Relaxed structures: Fm-3m Ir2P(100) on P4/mbm Mo3B2(100)

5 cells of Ir2P(100) on 4 of Mo3B2(100), with [031] along [01-2]; the film is strained by +1.6% and −2.8% in the plane and +0.4% along its normal. The learned potential PET-MAD placed the film on the substrate, for up to three pairs of terminations. DFT then relaxed up to 6 Å on each side of the interface, with the rest of the substrate held and the rest of the film rigid, and the same atoms of each slab alone.

The interface (32 B, 50 Ir, 48 Mo and 25 P atoms), relaxed in r2SCAN+rVV10:
155
Lattice="6.2842 6.0104 0 -6.2842 6.0104 0 0 0 38.4" pbc="T T F"
Mo -4.713 6.934 6.778
Mo -1.57 6.934 6.778
Mo 1.572 6.934 6.778
Mo 4.714 6.934 6.778
B -3.142 5.398 7.125
B 0 5.398 7.125
B 3.142 5.398 7.125
B 0 11.408 7.125
Mo -3.139 3.009 7.534
Mo 0.003 3.009 7.534
Mo 3.145 3.009 7.534
Mo 0.003 9.02 7.534
B 0.001 0.691 8.355
B -3.142 6.701 8.355
B 0.001 6.701 8.355
B 3.143 6.701 8.355
Mo -4.713 4.936 8.71
Mo -1.571 4.936 8.71
Mo 1.571 4.936 8.71
Mo 4.713 4.936 8.71
Mo -1.572 1.992 9.533
Mo 1.571 1.992 9.533
Mo -1.572 8.002 9.533
Mo 1.571 8.002 9.533
B -3.143 3.67 9.94
B -0.001 3.67 9.94
B 3.141 3.67 9.94
B -0.001 9.68 9.94
Mo -3.142 6.007 10.648
Mo 0 6.007 10.648
Mo 3.143 6.007 10.648
Mo 0 12.018 10.648
B 0 2.329 11.275
B -3.142 8.339 11.275
B 0 8.339 11.275
B 3.142 8.339 11.275
Mo -1.571 4.043 11.659
Mo 1.571 4.043 11.659
Mo -1.571 10.054 11.659
Mo 1.571 10.054 11.659
Mo -1.571 7.055 12.54
Mo 4.715 7.057 12.539
Mo -4.719 7.066 12.564
Mo 1.568 7.054 12.566
B -3.135 5.33 12.957
B 0 5.335 12.963
B 3.151 5.329 12.968
B 0.002 11.343 12.961
Mo -3.133 2.999 13.608
Mo -0.002 3.007 13.619
Mo -3.13 9.011 13.616
Mo 0.005 9.005 13.614
B 0.005 0.665 14.31
B -3.138 6.678 14.292
B 0.001 6.674 14.301
B 3.16 6.667 14.288
Mo -4.71 4.953 14.642
Mo -1.567 5.01 14.696
Mo 1.568 4.97 14.659
Mo 4.732 5 14.701
Mo -1.566 1.917 15.494
Mo 1.579 1.928 15.55
Mo -1.571 7.919 15.498
Mo 1.588 7.885 15.541
B -3.142 3.693 15.876
B -0.027 3.725 15.921
B 3.143 3.716 15.895
B 0.027 9.682 15.859
Mo -3.208 6.056 16.712
Mo 3.101 6.059 16.726
Mo -6.198 6.041 16.804
Mo 0.012 6.068 16.791
B 0.02 2.415 17.21
B -3.172 8.439 17.205
B 0.01 8.354 17.219
B 3.081 8.412 17.234
Mo -1.495 9.971 17.435
Mo -1.625 4.064 17.517
Mo 1.532 4.062 17.522
Mo 1.586 10.008 17.457
Ir 4.67 7.445 18.238
Ir -1.852 7.377 18.45
Ir -4.222 6.104 19.19
Ir 2.211 6.42 19.215
Ir 0.667 2.404 19.413
Ir -0.18 5.06 19.393
Ir 0.358 8.633 19.378
Ir -0.577 11.297 19.428
Ir 3.218 3.749 19.466
Ir 3.053 9.086 19.55
P -1.165 3.288 20.642
P 1.285 10.446 20.679
P 3.79 5.658 20.753
P 0.046 6.845 20.805
P -3.723 7.977 20.753
Ir 4.424 7.504 22.019
Ir 0.679 2.627 22.137
Ir -3.147 3.835 22.144
Ir -0.616 5.01 22.128
Ir -4.348 6.227 22.091
Ir 1.909 6.267 22.106
Ir -1.847 7.449 22.053
Ir 0.636 8.677 22.143
Ir -0.588 11.095 22.148
Ir 3.191 3.861 22.168
P 0.03 0.853 23.501
P 1.288 4.447 23.512
P -2.485 5.654 23.504
P 2.542 8.062 23.511
P -1.226 9.271 23.512
Ir 0.657 2.651 24.901
Ir -3.114 3.854 24.901
Ir 3.171 3.854 24.887
Ir -0.599 5.056 24.887
Ir -4.37 6.258 24.887
Ir 1.913 6.258 24.901
Ir -1.857 7.46 24.901
Ir 4.428 7.46 24.887
Ir 0.657 8.662 24.887
Ir -0.6 11.066 24.901
P -1.228 3.253 26.282
P 3.799 5.657 26.282
P 0.028 6.859 26.282
P -3.742 8.061 26.282
P 1.285 10.466 26.282
Ir 0.659 2.651 27.648
Ir -3.112 3.853 27.648
Ir 1.916 6.258 27.648
Ir -1.855 7.46 27.648
Ir -0.598 11.066 27.648
Ir 3.172 3.853 27.655
Ir -0.598 5.055 27.655
Ir -4.369 6.257 27.655
Ir 4.429 7.46 27.655
Ir 0.658 8.662 27.655
P 0.03 0.85 29.045
P 1.287 4.456 29.045
P -2.484 5.658 29.045
P 2.544 8.062 29.045
P -1.227 9.264 29.045
Ir 0.659 2.651 30.439
Ir -3.112 3.853 30.439
Ir 3.173 3.854 30.411
Ir -0.598 5.056 30.411
Ir -4.368 6.258 30.411
Ir 1.915 6.258 30.439
Ir -1.855 7.46 30.439
Ir 4.43 7.46 30.411
Ir 0.659 8.662 30.411
Ir -0.598 11.066 30.439
P -1.228 3.253 31.692
P 3.8 5.657 31.692
P 0.029 6.859 31.692
P -3.742 8.061 31.692
P 1.286 10.465 31.692

The strained slab of Fm-3m Ir2P(100) alone (50 Ir and 25 P atoms), relaxed in r2SCAN+rVV10:
75
Lattice="6.2842 6.0104 0 -6.2842 6.0104 0 0 0 25.6" pbc="T T F"
Ir 3.236 3.876 6.65
Ir -0.533 5.077 6.65
Ir -4.304 6.28 6.65
Ir 4.497 7.482 6.65
Ir 0.723 8.685 6.65
Ir 0.723 2.675 6.691
Ir -3.048 3.875 6.691
Ir 1.981 6.282 6.691
Ir -1.79 7.483 6.691
Ir -0.534 11.088 6.691
P -1.164 3.275 7.946
P 3.864 5.679 7.944
P 0.094 6.881 7.944
P -3.677 8.083 7.945
P 1.35 10.488 7.945
Ir 0.719 2.673 9.376
Ir -3.051 3.876 9.376
Ir 3.233 3.876 9.375
Ir -0.537 5.079 9.376
Ir -4.308 6.28 9.376
Ir 1.976 6.28 9.376
Ir -1.794 7.482 9.376
Ir 4.49 7.482 9.376
Ir 0.72 8.684 9.375
Ir -0.537 11.088 9.376
P 0.09 0.871 10.75
P 1.347 4.477 10.75
P -2.424 5.679 10.75
P 2.604 8.083 10.75
P -1.167 9.285 10.75
Ir 0.717 2.674 12.134
Ir -3.053 3.876 12.134
Ir 3.232 3.876 12.12
Ir -0.539 5.079 12.12
Ir -4.31 6.281 12.12
Ir 1.974 6.28 12.134
Ir -1.797 7.482 12.134
Ir 4.488 7.483 12.12
Ir 0.718 8.685 12.12
Ir -0.54 11.088 12.134
P -1.168 3.275 13.515
P 3.859 5.68 13.515
P 0.089 6.882 13.515
P -3.682 8.084 13.515
P 1.346 10.488 13.515
Ir 0.719 2.674 14.881
Ir -3.051 3.876 14.881
Ir 3.233 3.876 14.889
Ir -0.538 5.078 14.889
Ir -4.308 6.28 14.889
Ir 1.976 6.28 14.881
Ir -1.794 7.482 14.881
Ir 4.489 7.482 14.889
Ir 0.719 8.684 14.889
Ir -0.538 11.088 14.881
P 0.091 0.872 16.278
P 1.347 4.478 16.278
P -2.423 5.68 16.278
P 2.604 8.085 16.278
P -1.166 9.287 16.278
Ir 3.233 3.876 17.644
Ir -0.537 5.078 17.644
Ir -4.308 6.28 17.644
Ir 4.49 7.483 17.644
Ir 0.72 8.685 17.644
Ir 0.719 2.674 17.673
Ir -3.051 3.876 17.673
Ir 1.976 6.28 17.673
Ir -1.795 7.482 17.673
Ir -0.538 11.088 17.673
P -1.167 3.275 18.925
P 3.86 5.679 18.925
P 0.09 6.881 18.925
P -3.681 8.083 18.925
P 1.346 10.488 18.925

The interface (32 B, 50 Ir, 48 Mo and 25 P atoms), relaxed in r2SCAN+rVV10:
155
Lattice="6.2842 6.0104 0 -6.2842 6.0104 0 0 0 38.4" pbc="T T F"
Mo -0.004 0.13 6.675
Mo -3.146 6.141 6.675
Mo -0.004 6.141 6.675
Mo 3.138 6.141 6.675
B -0.004 2.267 7.369
B -3.146 8.277 7.369
B -0.004 8.277 7.369
B 3.139 8.277 7.369
Mo -1.569 4.006 7.696
Mo 1.573 4.006 7.696
Mo -1.569 10.017 7.696
Mo 1.573 10.017 7.696
Mo -4.714 6.992 8.525
Mo -1.572 6.992 8.525
Mo 1.57 6.992 8.525
Mo 4.712 6.992 8.525
B -3.144 5.27 8.869
B -0.001 5.27 8.869
B 3.141 5.27 8.869
B -0.001 11.28 8.869
Mo -0.002 2.999 9.597
Mo -3.144 9.009 9.597
Mo -0.002 9.009 9.597
Mo 3.14 9.009 9.597
B 0 0.673 10.291
B -3.142 6.684 10.291
B 0 6.684 10.291
B 3.142 6.684 10.291
Mo -4.714 4.98 10.632
Mo -1.571 4.98 10.632
Mo 1.571 4.98 10.632
Mo 4.713 4.98 10.632
Mo -1.571 1.969 11.559
Mo 1.571 1.969 11.559
Mo -1.571 7.979 11.559
Mo 1.571 7.979 11.559
B -3.142 3.682 11.916
B 0 3.682 11.916
B 3.142 3.682 11.916
B 0 9.692 11.916
Mo 0 0 12.592
Mo -3.142 6.01 12.592
Mo 0 6.01 12.592
Mo 3.142 6.01 12.592
B 0.004 2.349 13.278
B -3.148 8.357 13.284
B -0.002 8.364 13.28
B 3.144 8.354 13.252
Mo -1.554 4.058 13.645
Mo 1.572 4.055 13.64
Mo 1.566 10.065 13.646
Mo -1.57 10.062 13.672
Mo -4.711 7.055 14.543
Mo -1.569 7.073 14.495
Mo 1.575 7.073 14.502
Mo 4.727 7.069 14.498
B -0.016 5.341 14.934
B -3.137 5.332 14.954
B 3.155 5.327 14.952
B -0.005 11.331 14.99
Mo -3.126 3.006 15.574
Mo 0.047 3.002 15.673
Mo 3.133 2.999 15.658
Mo 0.008 9.03 15.702
B -0.054 0.647 16.227
B -3.138 6.66 16.196
B -0.023 6.668 16.2
B 3.161 6.675 16.175
Mo 1.557 5.025 16.6
Mo -1.579 5.056 16.624
Mo -4.698 4.995 16.66
Mo 4.661 5.046 16.699
Mo -1.584 1.918 17.409
Mo 1.589 7.741 17.389
Mo -1.582 7.898 17.38
Mo 1.548 1.587 17.555
B -3.036 3.647 17.761
B 0.134 3.657 17.998
B 0.273 9.643 18.322
B 3.006 4.898 18.472
Ir -1.537 4.237 19.186
Ir 1.021 5.451 19.194
Ir -5.282 5.551 19.293
Ir -1.456 10.263 19.349
Ir 2.368 3.119 19.433
Ir -2.748 6.664 19.384
Ir 3.568 6.676 19.424
Ir -0.15 1.922 19.546
Ir -0.167 7.848 19.543
Ir 2.212 9.166 19.482
P -3.419 4.94 20.82
P 5.444 6.058 20.821
P 1.732 7.273 20.84
P -2.11 8.431 20.805
P 0.413 3.727 20.858
Ir -1.484 4.306 22.141
Ir -0.239 1.878 22.247
Ir 2.279 3.089 22.2
Ir -5.271 5.475 22.189
Ir 1.041 5.505 22.178
Ir -2.759 6.692 22.216
Ir 3.562 6.671 22.215
Ir -0.234 7.877 22.242
Ir 2.3 9.088 22.229
Ir -1.492 10.268 22.184
P -2.108 2.492 23.595
P 2.922 4.876 23.596
P -0.862 6.083 23.597
P -4.641 7.29 23.598
P 0.398 9.683 23.597
Ir -0.228 1.878 24.973
Ir 2.285 3.08 24.986
Ir -1.486 4.282 24.986
Ir -5.256 5.484 24.986
Ir 1.029 5.484 24.973
Ir -2.742 6.686 24.973
Ir 3.542 6.686 24.986
Ir -0.229 7.888 24.986
Ir 2.286 9.091 24.973
Ir -1.485 10.293 24.973
P 0.4 3.681 26.367
P -3.371 4.883 26.367
P 5.427 6.085 26.367
P 1.657 7.288 26.367
P -2.114 8.49 26.367
Ir -0.227 1.877 27.741
Ir 2.287 3.08 27.734
Ir -1.483 4.282 27.734
Ir -5.254 5.484 27.734
Ir 1.03 5.484 27.741
Ir -2.74 6.686 27.741
Ir 3.544 6.686 27.734
Ir -0.226 7.888 27.734
Ir 2.287 9.09 27.741
Ir -1.484 10.292 27.741
P -2.112 2.48 29.131
P 2.915 4.884 29.131
P -0.855 6.086 29.131
P -4.626 7.288 29.131
P 0.401 9.693 29.131
Ir -0.226 1.878 30.497
Ir 2.287 3.08 30.525
Ir -1.484 4.282 30.525
Ir -5.254 5.484 30.525
Ir 1.03 5.484 30.497
Ir -2.74 6.686 30.497
Ir 3.544 6.686 30.525
Ir -0.227 7.888 30.525
Ir 2.287 9.091 30.497
Ir -1.483 10.293 30.497
P 0.401 3.681 31.777
P -3.37 4.883 31.777
P 5.428 6.085 31.777
P 1.657 7.287 31.777
P -2.113 8.489 31.777

The interface (32 B, 50 Ir, 48 Mo and 25 P atoms), relaxed in r2SCAN+rVV10:
155
Lattice="6.2842 6.0104 0 -6.2842 6.0104 0 0 0 38.4" pbc="T T F"
B 0.002 2.411 6.659
B -3.14 8.421 6.659
B 0.002 8.421 6.659
B 3.144 8.421 6.659
Mo -1.573 3.976 6.967
Mo 1.569 3.976 6.967
Mo -1.573 9.986 6.967
Mo 1.569 9.986 6.967
Mo -4.713 7.046 7.66
Mo -1.571 7.046 7.66
Mo 1.571 7.046 7.66
Mo 4.713 7.046 7.66
B -3.141 5.343 8.074
B 0.001 5.343 8.074
B 3.143 5.343 8.074
B 0.001 11.354 8.074
Mo -3.144 3.031 8.813
Mo -0.001 3.031 8.813
Mo 3.141 3.031 8.813
Mo -0.001 9.041 8.813
B 0 0.703 9.374
B -3.142 6.713 9.374
B 0 6.713 9.374
B 3.142 6.713 9.374
Mo -4.712 5.011 9.847
Mo -1.57 5.011 9.847
Mo 1.573 5.011 9.847
Mo 4.715 5.011 9.847
Mo -1.571 1.947 10.756
Mo 1.571 1.947 10.756
Mo -1.571 7.958 10.756
Mo 1.571 7.958 10.756
B -3.142 3.688 11.104
B 0 3.688 11.104
B 3.142 3.688 11.104
B 0 9.698 11.104
Mo 0 0 11.779
Mo -3.142 6.01 11.779
Mo 0 6.01 11.779
Mo 3.142 6.01 11.779
B -0.003 2.338 12.455
B -3.142 8.346 12.457
B 0.002 8.346 12.464
B 3.14 8.35 12.465
Mo -1.572 4.038 12.823
Mo 1.58 4.044 12.82
Mo -1.56 10.047 12.821
Mo 1.581 10.048 12.817
Mo -4.719 7.066 13.728
Mo -1.568 7.054 13.729
Mo 4.705 7.062 13.738
Mo 1.569 7.055 13.753
B -3.145 5.338 14.075
B -0.003 5.336 14.092
B 3.14 5.343 14.088
B -0.006 11.351 14.08
Mo -0.016 2.995 14.791
Mo -3.114 9.009 14.798
Mo 0.016 8.995 14.836
Mo 3.143 8.991 14.829
B -3.145 6.704 15.431
B 0.004 0.672 15.473
B 0.004 6.661 15.478
B 3.147 6.666 15.507
Mo 1.568 4.945 15.781
Mo -4.728 4.98 15.752
Mo -1.61 5.01 15.767
Mo 4.7 5.009 15.767
Mo -1.523 1.892 16.734
Mo 1.579 1.917 16.675
Mo 1.613 7.809 16.721
Mo -1.536 7.913 16.69
B -0.037 3.713 17.032
B 3.143 3.739 17.041
B -3.183 3.809 17.067
B -0.019 9.728 17.077
Mo -3.246 6.124 17.746
Mo 0.007 5.833 17.792
Mo 0.005 11.855 17.761
Mo 3.137 5.863 17.963
Ir 3.206 8.658 18.769
Ir -2.883 8.839 18.876
Ir -0.462 3.305 19.061
Ir -0.294 9.648 19.226
Ir 1.284 1.329 19.477
Ir 1.074 7.404 19.517
Ir -4.044 4.783 19.708
Ir 1.67 4.805 19.7
Ir -1.596 6.385 19.661
Ir 4.905 6.903 19.715
P 0.287 11.508 20.706
P -1.892 4.327 20.778
P 2.897 6.591 20.792
P 1.905 2.969 20.985
P -0.649 7.975 21.003
Ir -2.528 2.445 22.016
Ir -0.033 3.649 22.121
Ir -2.544 8.482 22.233
Ir -0.017 9.766 22.217
Ir 1.211 1.183 22.262
Ir -3.743 4.843 22.317
Ir 2.462 4.897 22.298
Ir -1.265 6.066 22.311
Ir 4.965 6.104 22.305
Ir 1.228 7.336 22.288
P -0.651 1.892 23.625
P 1.886 9.094 23.649
P 4.377 4.282 23.659
P 0.592 5.474 23.652
P -3.169 6.665 23.657
Ir 1.237 1.271 25.02
Ir -2.534 2.473 25.02
Ir -0.021 3.675 25.034
Ir -3.791 4.877 25.034
Ir 2.494 4.877 25.02
Ir -1.277 6.079 25.02
Ir 5.007 6.079 25.034
Ir 1.236 7.281 25.034
Ir -2.534 8.483 25.034
Ir -0.02 9.686 25.02
P 1.865 3.074 26.415
P -1.906 4.276 26.415
P -5.676 5.478 26.415
P 3.122 6.681 26.415
P -0.649 7.883 26.415
Ir 1.238 1.27 27.788
Ir -2.533 2.472 27.788
Ir -0.018 3.675 27.781
Ir -3.789 4.877 27.781
Ir 2.495 4.877 27.788
Ir -1.276 6.079 27.788
Ir 5.009 6.079 27.781
Ir 1.238 7.281 27.781
Ir -2.532 8.483 27.781
Ir -0.019 9.685 27.788
P -0.647 1.873 29.178
P 4.38 4.277 29.178
P 0.61 5.479 29.178
P -3.161 6.681 29.178
P 1.866 9.085 29.178
Ir 1.239 1.271 30.544
Ir -2.532 2.473 30.544
Ir 2.495 4.877 30.544
Ir -1.275 6.079 30.544
Ir -0.018 9.685 30.544
Ir -0.019 3.675 30.572
Ir -3.789 4.877 30.572
Ir 5.009 6.079 30.572
Ir 1.238 7.281 30.572
Ir -2.532 8.483 30.572
P 1.865 3.074 31.825
P -1.905 4.276 31.825
P -5.676 5.478 31.825
P 3.122 6.68 31.825
P -0.648 7.882 31.825
